Relaxed structures: P63/mmc Ru(10-10) on Fm-3m PaAs(100)

3 cells of Ru(10-10) on 2 of PaAs(100), with [0001] along [011]; the film is strained by +0.7% and −4.4% in the plane and +1.4% along its normal. The learned potential PET-MAD placed the film on the substrate, for up to three pairs of terminations. DFT then relaxed up to 6 Å on each side of the interface, with the rest of the substrate held and the rest of the film rigid, and the same atoms of each slab alone.

The strained slab of P63/mmc Ru(10-10) alone (Ru30), relaxed in r2SCAN+rVV10:
30
Lattice="4.0782 0 0 0 8.1564 0 0 0 23.04" pbc="T T F"
Ru 2.091 1.903 6.425
Ru 2.091 4.622 6.425
Ru 2.091 7.341 6.425
Ru 0.052 0.544 7.199
Ru 0.052 3.262 7.199
Ru 0.052 5.981 7.199
Ru 2.091 0.543 8.726
Ru 2.091 3.262 8.726
Ru 2.091 5.981 8.726
Ru 0.052 1.903 9.538
Ru 0.052 4.622 9.538
Ru 0.052 7.341 9.538
Ru 2.091 1.903 11.1
Ru 2.091 4.622 11.1
Ru 2.091 7.34 11.1
Ru 0.052 0.544 11.912
Ru 0.052 3.263 11.912
Ru 0.052 5.981 11.912
Ru 2.09 0.541 13.493
Ru 2.09 3.26 13.493
Ru 2.09 5.979 13.493
Ru 0.052 1.901 14.28
Ru 0.052 4.62 14.28
Ru 0.052 7.339 14.28
Ru 2.091 1.9 15.821
Ru 2.091 4.619 15.821
Ru 2.091 7.337 15.821
Ru 0.048 0.541 16.535
Ru 0.048 3.26 16.535
Ru 0.048 5.979 16.535
